Relaxed structures from a DFT study of these cases:
- Al on Ga's site with added H near the interface of amorphous Al2O3 on amorphous InGaZnO4
- Al on Ga's site near the interface of amorphous Al2O3 on amorphous InGaZnO4

They can include metastable forms and reference structures, such as a clean host or a free molecule. Learned potentials proposed many of the starting structures, and made any amorphous part.

A periodic cell (Al53Ga19HIn20O158Zn20, charge +1), relaxed in r2SCAN:
271
Lattice="11 0 0 0 11 0 0 0 25.6374" pbc="T T T"
O 7.593 9.469 0.228
Ga 8.284 3.725 0.335
O 0.291 9.905 0.254
In 2.584 3.916 0.495
O 5.703 7.159 0.633
Zn 6.938 0.235 0.667
Zn 3.588 0.502 0.677
Ga 5.704 5.277 1.08
O 8.982 5.296 1.095
In 3.582 7.483 1.091
O 1.397 7.7 1.144
In 9.424 9.077 1.088
O 5.903 3.203 1.17
In 10.963 6.117 1.179
O 3.849 5.354 1.322
O 3.119 2.172 1.625
O 9.063 2.621 1.622
O 3.362 9.768 1.576
Zn 10.965 2.864 1.65
O 0.421 0.95 1.764
Zn 1.489 9.626 1.848
O 0.933 4.426 2.178
O 5.786 0.264 2.289
O 9.663 7.505 2.539
O 8.821 10.553 2.539
Ga 5.804 2.077 2.562
O 6.407 5.532 2.866
Zn 8.46 5.771 2.955
Ga 10.399 0.282 3.134
O 4.345 7.675 3.089
Ga 2.869 1.987 3.418
Zn 8.848 2.808 3.535
O 0.422 9.69 3.495
In 4.332 9.862 3.452
O 1.081 6.667 3.686
O 7.145 2.012 3.846
O 4.614 2.656 3.884
Zn 5.001 4.67 3.976
Ga 1.343 4.822 3.966
Ga 10.771 7.934 3.964
O 2.946 0.32 4.133
Zn 2.9 7.081 4.245
In 7.47 10.898 4.25
O 9.332 4.499 4.254
In 6.078 7.312 4.298
O 1.659 2.952 4.356
O 6.082 9.387 4.446
O 10.089 1.426 4.537
O 3.211 5.15 4.564
O 7.966 6.879 5.009
Zn 1.635 10.158 5.003
O 2.986 8.799 5.103
Ga 5.748 2.369 5.491
O 6.176 4.186 5.534
Zn 0.107 2.853 5.633
O 8.833 10.069 5.625
O 10.707 8.062 5.762
O 0.824 4.822 5.872
In 8.271 4.961 5.96
O 6.694 0.917 6.06
O 5.088 6.763 6.107
In 2.781 3.97 6.34
O 4.147 2.255 6.554
In 8.732 8.202 6.631
In 9.814 0.478 6.744
Zn 0.293 6.448 6.72
O 0.887 10.691 6.715
In 3.89 8.229 6.891
Zn 2.736 0.845 7.053
O 9.719 2.58 7.077
O 1.495 2.462 7.158
Zn 5.618 5.291 7.336
O 4.199 10.334 7.307
O 9.405 6.226 7.378
O 1.779 7.564 7.57
O 7.004 8.785 7.714
O 7.415 4.391 7.8
Ga 0.816 9.164 7.792
In 6.387 10.816 7.773
O 3.962 4.426 8.032
O 8.426 0.382 8.401
O 10.111 8.877 8.44
In 8.051 2.535 8.527
Ga 4.351 2.633 8.502
O 6.017 1.832 8.712
In 0.241 3.043 8.755
Zn 8.516 5.511 9.019
O 4.159 8.207 8.999
O 3.304 1.099 9.08
O 5.897 6.008 9.247
Ga 3.828 10.111 9.171
O 1.92 9.695 9.267
O 10.913 1.068 9.398
In 6.275 8.04 9.487
O 9.464 3.852 9.63
Zn 2.214 7.546 9.562
O 5.616 10.22 9.912
Zn 1.606 0.477 9.996
O 1.667 3.9 9.995
Ga 9.936 7.933 10.042
O 8.245 7.085 10.213
Ga 4.645 5.247 10.331
In 9.335 0.214 10.42
O 4.526 3.347 10.415
O 0.425 6.927 10.363
Zn 5.963 1.704 10.688
O 7.918 1.784 10.666
O 3.155 6.352 10.775
Ga 2.809 2.993 11.176
O 9.664 9.347 11.253
O 2.152 1.351 11.617
In 1.199 5.353 11.587
In 9.177 3.084 11.674
O 3.292 9.27 11.676
Zn 4.982 10.282 11.886
O 5.396 5.94 12.003
Zn 7.464 6.404 12.026
Ga 4.173 7.47 12.028
O 0.007 3.65 12.275
O 10.077 1.012 12.413
O 5.29 1.089 12.355
O 5.744 8.538 12.381
O 8.09 4.66 12.452
O 2.802 4.181 12.556
Ga 0.867 1.238 12.906
Ga 9.737 8.931 13.057
Ga 2.252 9.14 13.228
O 8.166 7.878 13.302
O 0.497 8.307 13.343
Zn 4.366 4.775 13.42
O 3.117 7.375 13.504
O 0.558 5.629 13.609
Ga 6.008 1.878 13.827
O 7.85 2.173 13.811
O 1.505 10.76 13.837
Al 6.625 8.508 13.935
O 5.871 3.723 13.983
Al 0.045 4.009 14.067
Al 7.711 4.071 14.078
O 0.691 2.334 14.353
O 9.485 10.026 14.504
O 6.255 10.205 14.539
Al 0.631 7.028 14.58
H 5.279 10.146 14.552
In 9.405 1.135 14.78
O 9.411 3.895 14.833
O 7.396 5.596 15.056
O 3.145 9.29 15.056
O 4.087 5.718 15.283
Al 3.57 7.531 15.312
O 5.709 7.648 15.271
O 5.381 1.481 15.545
O 10.167 7.328 15.505
Al 1.923 10.459 15.589
O 3.019 3.404 15.741
O 1.915 6.8 15.733
Al 5.764 5.769 15.85
O 0.652 4.264 15.971
Al 2.409 5.064 16.032
Al 8.643 6.543 15.971
Al 9.776 9.065 15.987
Al 1.351 2.509 16.07
O 8.06 0.331 16.324
O 2.207 1.003 16.29
O 8.145 8.292 16.318
O 0.431 9.712 16.338
Al 6.284 0.172 16.355
Al 4.55 2.84 16.42
O 10.49 1.926 16.554
Al 9.818 3.676 16.653
O 5.699 4.171 16.779
Al 6.499 8.224 16.982
O 5.492 9.731 16.971
O 8.111 2.971 17.151
O 8.966 5.273 17.177
O 3.887 7.636 17.288
O 6.628 6.403 17.396
Al 7.271 4.457 17.574
O 2.699 10.178 17.701
Al 8.081 1.356 17.768
O 2.479 5.2 17.81
O 4.177 2.051 17.932
Al 4.101 9.254 17.907
O 1.515 2.613 18.044
Al 2.599 1.073 18.139
Al 0.944 9.62 18.06
O 6.442 0.842 18.202
Al 2.662 6.854 18.34
O 10.326 3.586 18.496
O 1.35 7.988 18.556
O 10.172 9.15 18.585
Al 10.895 1.851 18.669
Al 1.156 4.321 18.681
O 0.847 0.241 18.828
O 6.769 8.467 18.756
O 9.316 0.939 18.907
O 0.152 5.793 18.943
Al 9.475 5.092 19.232
Al 7.217 6.761 19.19
O 7.486 4.776 19.313
Al 10.688 7.489 19.308
Al 5.138 1.557 19.363
O 8.952 6.864 19.383
O 4.518 9.258 19.678
Al 9.463 10.35 19.68
O 3.357 0.875 19.853
O 3.418 6.706 19.947
Al 6.342 9.76 19.931
O 6.013 2.797 20.418
O 1.887 4.223 20.357
O 5.929 6.369 20.36
O 0.46 1.938 20.457
O 7.971 10.132 20.497
Al 0.953 0.212 20.726
O 5.666 0.332 20.661
Al 6.153 4.607 20.791
Al 4.787 7.688 20.792
O 2.043 9.76 20.845
Al 3.721 10.467 20.899
O 9.779 4.714 20.952
O 0.1 7.506 21.036
Al 2.936 5.451 21.082
O 10.416 10.406 21.116
Al 1.306 2.996 21.509
O 6.196 8.733 21.492
O 4.381 4.556 21.628
Al 6.627 1.644 21.776
Al 0.048 5.794 21.826
Al 1.654 8.175 21.8
O 3.583 8.221 22.036
O 8.288 2.327 22.247
O 1.812 6.268 22.168
Al 7.616 9.59 22.158
O 7.199 4.844 22.294
Al 8.886 4.191 22.4
O 1.021 0.477 22.534
O 2.707 2.454 22.51
O 0.432 3.97 22.655
O 3.913 10.948 22.682
O 6.951 0.079 22.937
Al 4.164 3.358 22.915
Al 10.622 10.252 22.899
O 9.073 9.072 23.014
O 5.629 2.381 23.087
O 9.781 5.936 23.104
Al 2.5 0.843 23.299
O 0.779 8.87 23.298
O 5.036 6.426 23.553
Al 6.589 5.749 23.706
Al 4.146 7.885 23.656
Al 5.353 10.812 23.724
Al 9.284 7.455 23.79
Al 8.749 1.744 23.878
O 10.021 0.531 24.196
O 9.326 3.534 24.218
O 7.579 7.163 24.192
O 5.363 9.112 24.251
Al 0.112 3.925 24.352
O 4.089 3.466 24.681
O 2.831 8.018 24.779
O 2.179 0.51 24.958
Al 5.737 2.631 25.002
Al 1.051 8.382 25.033
O 6.701 4.591 25.084
O 5.203 0.803 25.193
O 7.515 1.926 25.159
O 1.013 5.14 25.224
O 10.274 7.656 25.249
Al 6.567 8.217 25.212
O 0.605 2.562 25.359
Al 0.476 0.73 25.522

A periodic cell (Al53Ga19HIn20O158Zn20, charge +1), relaxed in r2SCAN:
271
Lattice="11 0 0 0 11 0 0 0 25.6374" pbc="T T T"
O 7.588 9.49 0.222
O 0.291 9.923 0.238
Ga 8.309 3.761 0.318
In 2.58 3.96 0.499
O 5.711 7.18 0.645
Zn 6.973 0.265 0.704
Zn 3.563 0.551 0.696
Ga 5.7 5.301 1.084
O 8.974 5.342 1.088
In 3.588 7.519 1.085
O 1.404 7.728 1.14
In 9.424 9.099 1.054
O 5.861 3.244 1.178
In 10.957 6.154 1.181
O 3.846 5.391 1.328
O 3.088 2.216 1.644
O 9.096 2.675 1.614
Zn 10.998 2.901 1.646
O 3.347 9.819 1.598
O 0.415 0.977 1.744
Zn 1.47 9.65 1.849
O 0.935 4.482 2.181
O 5.82 0.298 2.353
O 8.78 10.623 2.448
O 9.63 7.556 2.539
Ga 5.79 2.13 2.574
O 6.397 5.57 2.871
Zn 8.443 5.825 2.943
Ga 10.354 0.321 3.079
O 4.301 7.707 3.092
Ga 2.834 2.042 3.438
Zn 8.843 2.898 3.51
O 0.378 9.739 3.488
In 4.27 9.892 3.494
O 1.027 6.73 3.703
O 7.154 2.106 3.821
O 4.585 2.705 3.884
Zn 4.97 4.717 3.968
Ga 1.325 4.888 3.972
Ga 10.712 7.996 3.983
In 7.366 10.935 4.128
O 2.902 0.377 4.16
Zn 2.852 7.137 4.247
O 9.34 4.574 4.258
In 6.033 7.336 4.297
O 1.621 3.021 4.362
O 10.092 1.482 4.48
O 6.018 9.4 4.471
O 3.189 5.211 4.567
O 7.924 6.927 5.023
Zn 1.584 10.209 5.013
O 2.936 8.848 5.111
Ga 5.698 2.442 5.493
O 6.15 4.251 5.53
O 8.75 10.074 5.48
Zn 0.097 2.974 5.647
O 10.647 8.15 5.786
O 6.563 0.909 5.93
O 0.824 4.921 5.89
In 8.257 5.013 5.959
O 5.057 6.839 6.129
In 2.765 4.07 6.378
In 9.749 0.565 6.475
O 4.11 2.348 6.566
In 8.652 8.265 6.617
Zn 0.259 6.538 6.732
O 0.809 10.769 6.708
In 3.849 8.294 6.913
O 9.693 2.646 7.016
Zn 2.693 0.949 7.051
O 1.46 2.546 7.16
O 4.125 10.41 7.276
Zn 5.623 5.389 7.359
O 9.382 6.316 7.396
O 1.727 7.678 7.588
In 6.308 10.849 7.66
O 7.403 4.444 7.787
O 7.014 8.857 7.832
Ga 0.775 9.283 7.835
O 3.967 4.521 8.04
O 8.393 0.431 8.127
In 8.056 2.567 8.488
Ga 4.36 2.714 8.519
O 6.037 1.89 8.606
O 10.076 9.036 8.566
In 0.214 3.054 8.783
Zn 8.512 5.516 9.021
O 4.157 8.338 9.022
O 3.264 1.187 9.078
Ga 3.806 10.238 9.16
O 5.901 6.1 9.264
O 1.903 9.771 9.301
O 10.887 1.129 9.528
O 9.409 3.812 9.638
Zn 2.223 7.61 9.558
In 6.248 8.133 9.633
O 5.571 10.445 9.877
O 1.699 3.851 9.989
In 9.299 10.931 9.964
Zn 1.584 0.524 10.073
Ga 9.962 7.886 10.077
O 8.288 7.062 10.219
Ga 4.657 5.259 10.306
O 0.46 6.903 10.334
O 4.543 3.383 10.368
Zn 6.046 1.391 10.533
O 8.009 1.517 10.574
O 3.168 6.378 10.72
Ga 2.882 2.957 11.182
O 9.743 9.366 11.237
In 1.214 5.29 11.535
O 2.179 1.342 11.681
In 9.163 2.832 11.699
O 3.318 9.292 11.774
Zn 7.516 6.255 11.944
O 5.835 8.506 11.885
O 5.401 5.928 12.01
Ga 4.156 7.46 11.969
Zn 4.92 10.357 12.046
O 5.19 1.224 12.236
O 10.953 3.613 12.201
O 8.081 4.512 12.405
O 2.854 4.204 12.508
O 10.107 1.039 12.744
Ga 0.929 1.244 13.018
Ga 9.77 8.933 13.027
O 8.219 7.827 13.136
O 0.512 8.264 13.348
Ga 2.243 9.119 13.277
Zn 4.382 4.827 13.419
O 3.107 7.297 13.455
Al 6.678 8.584 13.481
O 0.572 5.559 13.551
Ga 5.946 1.953 13.701
O 7.795 2.159 13.803
O 1.526 10.737 13.917
Al 0.038 3.955 13.975
O 6.389 10.213 14.028
O 5.855 3.76 14.063
Al 7.716 4.046 14.067
O 0.999 2.509 14.312
Al 0.657 6.934 14.526
O 9.532 9.909 14.544
In 9.333 1.024 14.771
O 9.433 3.862 14.828
O 5.635 7.789 14.804
O 7.384 5.614 15.035
O 3.125 9.197 15.065
O 4.178 5.72 15.339
Al 3.521 7.442 15.255
H 5.429 8.621 15.279
O 5.369 1.397 15.422
O 10.214 7.173 15.486
Al 6.283 10.898 15.638
O 1.924 6.7 15.692
Al 1.98 10.415 15.651
O 3.107 3.39 15.821
Al 5.821 5.662 15.953
Al 8.668 6.443 15.983
Al 9.922 8.924 15.953
Al 1.417 2.494 16.063
O 0.679 4.234 16.113
Al 2.437 5.011 16.091
O 7.897 0.206 16.26
O 2.27 0.982 16.303
O 10.546 1.853 16.425
Al 4.624 2.733 16.419
O 8.314 8.219 16.372
O 0.505 9.62 16.381
Al 9.866 3.563 16.636
O 5.628 9.612 16.736
O 5.774 4.096 16.859
O 8.101 2.707 17.225
O 8.875 5.107 17.166
O 3.908 7.639 17.226
Al 6.822 8.358 17.193
O 6.571 6.577 17.363
Al 7.334 4.173 17.674
O 2.776 10.143 17.676
Al 7.937 1.068 17.8
Al 4.217 9.252 17.822
O 4.313 1.922 17.939
O 2.557 5.193 17.853
O 1.551 2.564 18.058
Al 1.003 9.564 18.11
Al 2.65 1.031 18.15
Al 2.76 6.854 18.345
O 10.312 3.489 18.485
O 6.492 0.475 18.648
Al 1.187 4.287 18.632
O 1.402 7.923 18.567
O 10.233 9.084 18.647
Al 10.908 1.774 18.667
O 0.919 0.203 18.826
O 9.361 0.777 18.782
O 0.146 5.725 18.866
O 6.967 8.552 18.893
Al 9.507 5.022 19.23
Al 7.249 6.735 19.205
O 7.466 4.745 19.327
O 8.984 6.787 19.331
Al 10.73 7.419 19.291
Al 5.126 1.49 19.484
O 4.618 9.303 19.606
Al 9.489 10.28 19.721
O 3.359 0.854 19.893
Al 6.417 9.99 19.899
O 3.498 6.73 19.951
O 1.893 4.24 20.346
O 6.022 2.784 20.447
O 5.978 6.387 20.379
O 0.468 1.911 20.455
O 8.016 10.285 20.623
Al 1.006 0.193 20.73
Al 6.149 4.605 20.814
Al 4.877 7.758 20.774
O 2.082 9.737 20.836
O 5.571 0.349 20.904
O 9.799 4.685 20.956
O 0.133 7.445 21.017
Al 3.771 10.437 20.968
Al 2.971 5.467 21.061
O 10.487 10.359 21.117
Al 1.318 2.997 21.488
O 6.23 8.798 21.496
O 4.398 4.556 21.626
Al 6.62 1.651 21.842
Al 0.09 5.766 21.844
Al 1.678 8.168 21.786
O 3.643 8.28 22.008
O 1.869 6.282 22.171
Al 7.612 9.633 22.214
O 8.282 2.339 22.264
O 7.205 4.853 22.303
Al 8.884 4.188 22.404
O 1.036 0.472 22.541
O 2.717 2.458 22.501
O 0.477 3.989 22.653
O 3.884 10.93 22.776
Al 4.158 3.375 22.93
Al 10.64 10.25 22.9
O 9.09 9.083 23.029
O 6.989 0.117 23.057
O 5.629 2.413 23.133
O 9.801 5.936 23.099
Al 2.497 0.864 23.324
O 0.793 8.857 23.284
O 5.043 6.445 23.556
Al 4.163 7.914 23.642
Al 6.594 5.764 23.711
Al 9.298 7.457 23.782
Al 5.353 10.834 23.78
Al 8.723 1.73 23.889
O 10.024 0.545 24.196
O 9.333 3.546 24.209
O 7.593 7.171 24.197
Al 0.115 3.95 24.346
O 5.373 9.124 24.268
O 4.072 3.492 24.692
O 2.846 8.041 24.77
O 2.166 0.545 24.981
Al 5.73 2.661 25.029
Al 1.064 8.396 25.024
O 6.704 4.61 25.092
O 5.207 0.831 25.25
O 7.52 1.965 25.195
O 1.005 5.171 25.222
O 10.286 7.666 25.243
Al 6.577 8.226 25.215
O 0.606 2.592 25.353
Al 0.462 0.758 25.515

A periodic cell (Al53Ga19HIn20O158Zn20, charge +1), relaxed in r2SCAN:
271
Lattice="11 0 0 0 11 0 0 0 25.6374" pbc="T T T"
O 7.58 9.494 0.214
O 0.283 9.926 0.239
Ga 8.306 3.766 0.31
In 2.582 3.955 0.493
Zn 6.961 0.268 0.676
Zn 3.562 0.542 0.67
O 5.712 7.199 0.661
In 9.414 9.096 1.047
Ga 5.699 5.311 1.071
O 8.977 5.337 1.101
In 3.583 7.52 1.073
O 1.395 7.727 1.138
O 5.853 3.238 1.165
In 10.955 6.152 1.175
O 3.845 5.392 1.324
O 3.095 2.204 1.638
O 9.087 2.668 1.604
Zn 10.989 2.901 1.633
O 3.341 9.821 1.595
O 0.417 0.978 1.742
Zn 1.464 9.65 1.841
O 0.933 4.473 2.184
O 5.821 0.291 2.344
O 8.786 10.618 2.449
O 9.63 7.558 2.54
Ga 5.779 2.125 2.558
O 6.388 5.563 2.867
Zn 8.443 5.823 2.952
Ga 10.359 0.318 3.076
O 4.288 7.704 3.09
Ga 2.832 2.026 3.429
Zn 8.838 2.889 3.498
O 0.383 9.736 3.492
In 4.267 9.886 3.485
O 1.017 6.712 3.713
O 7.141 2.107 3.812
O 4.582 2.696 3.882
Zn 4.959 4.709 3.951
Ga 1.316 4.868 3.979
Ga 10.716 7.994 3.98
In 7.367 10.929 4.108
O 2.91 0.371 4.175
Zn 2.843 7.122 4.234
O 9.34 4.556 4.263
In 6.024 7.328 4.287
O 1.626 3.002 4.368
O 10.085 1.473 4.484
O 6.015 9.398 4.468
O 3.183 5.196 4.575
O 7.918 6.9 5.001
Zn 1.582 10.206 5.017
O 2.92 8.831 5.112
Ga 5.715 2.433 5.475
O 6.145 4.248 5.524
O 8.745 10.056 5.465
Zn 0.105 2.939 5.655
O 10.645 8.127 5.79
O 6.617 0.924 5.936
O 0.824 4.89 5.905
In 8.251 4.989 5.958
O 5.056 6.82 6.122
In 2.775 4.035 6.38
In 9.736 0.54 6.475
O 4.145 2.321 6.579
In 8.646 8.238 6.578
Zn 0.25 6.509 6.737
O 0.794 10.744 6.711
In 3.822 8.255 6.902
O 9.716 2.611 7.043
Zn 2.723 0.921 7.051
O 1.484 2.509 7.169
Zn 5.616 5.342 7.329
O 4.159 10.374 7.272
O 9.36 6.301 7.396
O 1.707 7.648 7.605
In 6.327 10.827 7.629
O 7.406 4.393 7.787
O 7.006 8.833 7.766
Ga 0.757 9.257 7.836
O 3.974 4.481 8.054
O 8.406 0.396 8.15
In 8.066 2.532 8.514
Ga 4.381 2.674 8.546
O 10.075 9.036 8.615
O 6.043 1.817 8.664
In 0.22 3.034 8.781
Zn 8.501 5.493 9.025
O 4.152 8.287 9.005
O 3.296 1.133 9.078
Ga 3.818 10.188 9.148
O 5.898 6.061 9.23
O 1.91 9.755 9.274
In 6.253 8.082 9.542
O 10.91 1.128 9.586
O 9.418 3.807 9.647
Zn 2.2 7.614 9.594
O 5.594 10.311 9.922
O 1.66 3.89 9.996
In 9.329 10.912 10
Zn 1.618 0.498 10.083
Ga 9.933 7.89 10.122
O 8.245 7.066 10.22
Ga 4.638 5.251 10.286
O 4.519 3.371 10.389
O 0.435 6.916 10.378
Zn 6.1 1.293 10.572
O 8.044 1.51 10.587
O 3.156 6.366 10.733
Ga 2.835 3.003 11.176
O 9.683 9.339 11.307
In 1.171 5.321 11.594
O 2.2 1.365 11.675
In 9.208 2.839 11.707
O 3.215 9.242 11.7
O 5.409 5.93 11.973
Zn 7.51 6.254 11.977
Ga 4.143 7.443 11.995
Zn 4.834 10.277 11.976
O 5.279 1.076 12.283
O 10.977 3.644 12.269
O 5.713 8.535 12.27
O 8.121 4.514 12.399
O 2.811 4.22 12.532
O 10.116 1.047 12.753
Ga 0.942 1.257 13.005
Ga 9.73 8.895 13.107
O 8.182 7.77 13.232
Ga 2.234 9.101 13.287
Zn 4.353 4.832 13.41
O 0.482 8.289 13.421
O 3.142 7.322 13.502
O 0.538 5.622 13.627
Ga 5.957 1.959 13.704
O 7.798 2.144 13.789
Al 6.609 8.367 13.798
O 1.54 10.748 13.883
O 5.862 3.773 13.98
Al 0.075 3.988 14.064
Al 7.746 4.025 14.054
O 0.956 2.468 14.348
O 6.82 10.072 14.356
H 7.838 10.094 14.445
Al 0.638 6.988 14.643
O 9.394 9.947 14.597
In 9.418 1.163 14.811
O 9.442 3.764 14.847
O 7.459 5.561 15.024
O 3.141 9.239 15.056
O 5.735 7.612 15.193
O 4.125 5.699 15.306
Al 3.618 7.507 15.306
O 5.375 1.394 15.405
O 10.198 7.269 15.605
Al 1.984 10.451 15.622
O 3.094 3.403 15.807
Al 5.818 5.693 15.816
O 1.962 6.78 15.751
Al 6.315 10.976 15.872
O 0.685 4.274 16.043
Al 8.643 6.502 16.026
Al 1.43 2.527 16.084
Al 2.462 5.052 16.072
Al 9.821 9 16.11
O 7.971 0.355 16.321
O 2.276 1.009 16.297
O 0.474 9.703 16.331
Al 4.614 2.753 16.397
O 8.172 8.245 16.36
O 10.568 1.898 16.519
Al 9.842 3.605 16.684
O 5.76 4.096 16.746
O 5.535 9.738 16.804
Al 6.501 8.197 16.937
O 8.948 5.176 17.18
O 8.101 2.854 17.268
O 3.963 7.664 17.276
O 6.643 6.378 17.357
Al 7.286 4.366 17.614
O 2.742 10.169 17.668
O 2.537 5.217 17.843
Al 7.962 1.22 17.854
O 4.316 1.94 17.916
Al 4.188 9.304 17.855
Al 0.995 9.614 18.047
Al 2.655 1.065 18.14
O 1.572 2.604 18.058
Al 2.727 6.886 18.325
O 10.354 3.547 18.503
O 1.377 7.981 18.541
O 10.177 9.127 18.497
O 6.503 0.55 18.61
Al 10.924 1.819 18.655
Al 1.179 4.325 18.655
O 6.742 8.493 18.71
O 0.894 0.223 18.821
O 9.361 0.871 18.836
O 0.143 5.777 18.883
Al 9.48 5.075 19.214
Al 7.218 6.791 19.16
O 7.483 4.775 19.328
O 8.959 6.862 19.325
Al 10.709 7.465 19.261
Al 5.135 1.53 19.464
O 4.559 9.357 19.629
Al 9.498 10.315 19.655
Al 6.392 9.967 19.788
O 3.358 0.903 19.877
O 3.457 6.759 19.937
O 0.482 1.934 20.448
O 6.012 2.817 20.443
O 1.892 4.264 20.351
O 5.952 6.4 20.352
O 8.007 10.175 20.498
Al 0.993 0.213 20.718
Al 4.849 7.776 20.741
Al 6.163 4.638 20.792
O 5.591 0.366 20.858
O 9.788 4.731 20.939
O 2.089 9.777 20.85
Al 3.775 10.493 20.944
O 0.124 7.503 20.989
Al 2.962 5.497 21.063
O 10.47 10.366 21.076
O 6.21 8.793 21.45
Al 1.315 3.02 21.487
O 4.39 4.587 21.632
Al 6.614 1.673 21.819
Al 0.068 5.808 21.812
Al 1.677 8.193 21.773
O 3.625 8.249 22.01
Al 7.601 9.627 22.133
O 8.282 2.356 22.25
O 1.834 6.3 22.16
O 7.203 4.871 22.299
Al 8.89 4.214 22.39
O 1.011 0.484 22.533
O 2.707 2.471 22.503
O 0.445 3.994 22.641
O 3.886 10.951 22.752
Al 4.155 3.388 22.918
Al 10.621 10.254 22.871
O 6.991 0.113 22.998
O 9.07 9.093 22.989
O 5.624 2.418 23.122
O 9.796 5.96 23.086
Al 2.483 0.866 23.306
O 0.777 8.871 23.276
O 5.035 6.442 23.612
Al 4.153 7.912 23.638
Al 6.593 5.77 23.709
Al 5.361 10.836 23.744
Al 9.287 7.479 23.765
Al 8.723 1.743 23.873
O 10.012 0.546 24.186
O 9.326 3.56 24.209
O 7.588 7.179 24.194
O 5.366 9.131 24.249
Al 0.112 3.953 24.336
O 4.071 3.492 24.685
O 2.835 8.055 24.768
O 2.159 0.542 24.965
Al 5.725 2.657 25.015
Al 1.051 8.404 25.014
O 6.708 4.621 25.097
O 5.208 0.823 25.227
O 7.514 1.965 25.176
O 1.005 5.167 25.223
O 10.275 7.674 25.233
Al 6.565 8.232 25.202
O 0.6 2.591 25.345
Al 0.454 0.756 25.501
